Relaxed point defects in Th6Sr6BeF30 (R-3)

Each is one defect in a periodic cell, named by the atoms that it adds and removes. Nearby atoms may have rearranged, and its site needn't be the most stable one. Unless it was free, the lattice is the bulk crystal's, which may come from another functional.

One Th vacancy (Be2F60Sr12Th11), relaxed in r2SCAN+rVV10:
85
Lattice="7.4061 -4.2759 6.6491 -7.4061 -4.2759 6.6491 0 -8.5518 -6.6491" pbc="T T T"
F -2.066 -9.155 -4.085
F 0.33 -6.267 -3.998
F -0.704 -11.089 -2.505
F -1.942 -6.751 -2.512
F 2.201 -8 -2.246
Sr 3.757 -9.569 -1.809
Sr -2.963 -11.464 -1.643
Sr -1.141 -4.576 -1.634
F -2.567 -9.212 -0.741
F 0.486 -6.077 -0.661
F 1.807 -10.473 -0.628
F 0.67 -2.895 -0.079
F 4.507 -12.254 0.1
F -5.956 -11.163 0.135
Be -6.608 -12.596 0.4
F -2.979 -11.41 0.744
F 2.697 -5.484 0.747
F -0.544 -10.658 0.849
F -4.172 -7.679 0.761
F -1.627 -7.071 0.84
F 1.224 -12.574 0.869
F 4 -9.739 0.895
F 2.037 -8.022 0.87
F -1.123 -4.465 0.896
Sr -1.294 -13.089 1.599
Th -2.397 -9.259 1.604
Sr 4.385 -7.2 1.599
Th 0.497 -6.362 1.638
Th 1.634 -10.238 1.671
Sr -3.411 -5.367 1.661
Th 5.745 -11.173 1.876
Th -0.534 -2.266 1.878
F -3.197 -14.036 2.531
F 3.374 -11.81 2.457
F -4.46 -9.687 2.481
F 5.968 -8.801 2.515
F 0.978 -4.183 2.488
F -2.824 -3.077 2.516
F 1.492 -1.793 2.625
F -3.173 -7.541 3.194
F 2.284 -6.332 3.239
F -1.104 -5.489 3.246
F -2.25 -11.013 3.259
F 0.947 -11.707 3.421
F 3.13 -9.39 3.367
Be -0.057 -8.595 3.367
F -6.197 -8.235 4.134
F 2.719 -14.046 4.156
F -1.087 -13.107 4.18
F 6.797 -6.455 4.173
F 3.286 -3.521 4.174
F -1.679 -15.587 4.294
F 4.417 -7.222 4.262
F -3.5 -5.289 4.328
Th 0.48 -14.826 4.738
Th -5.784 -5.951 4.741
Sr -4.714 -10.147 4.876
Th 5.111 -4.936 4.86
Sr 3.311 -11.756 5.001
Th -0.664 -10.807 5.003
Th 2.143 -7.971 5.002
Th -1.713 -6.986 4.977
Sr 1.029 -4.005 5.056
F -2.314 -9.201 5.682
F 1.048 -12.763 5.809
F -2.829 -11.708 5.82
F 1.506 -10.143 5.814
F -4.152 -7.325 5.78
F 0.506 -6.406 5.76
F 2.951 -5.627 5.759
F -1.338 -4.617 5.802
F 4.023 -9.442 5.869
F -0.913 -14.277 6.642
F 5.316 -6.385 6.716
F -5.321 -4.939 6.81
F -0.697 -11.072 7.321
F 2.439 -7.866 7.339
F -1.872 -6.853 7.269
Sr 1.007 -12.66 8.292
Sr -4.084 -7.482 8.292
Sr 2.916 -5.651 8.276
F 1.752 -10.355 9.131
F 0.548 -6.094 9.132
F -2.508 -9.262 9.227
F 2.078 -7.933 10.764
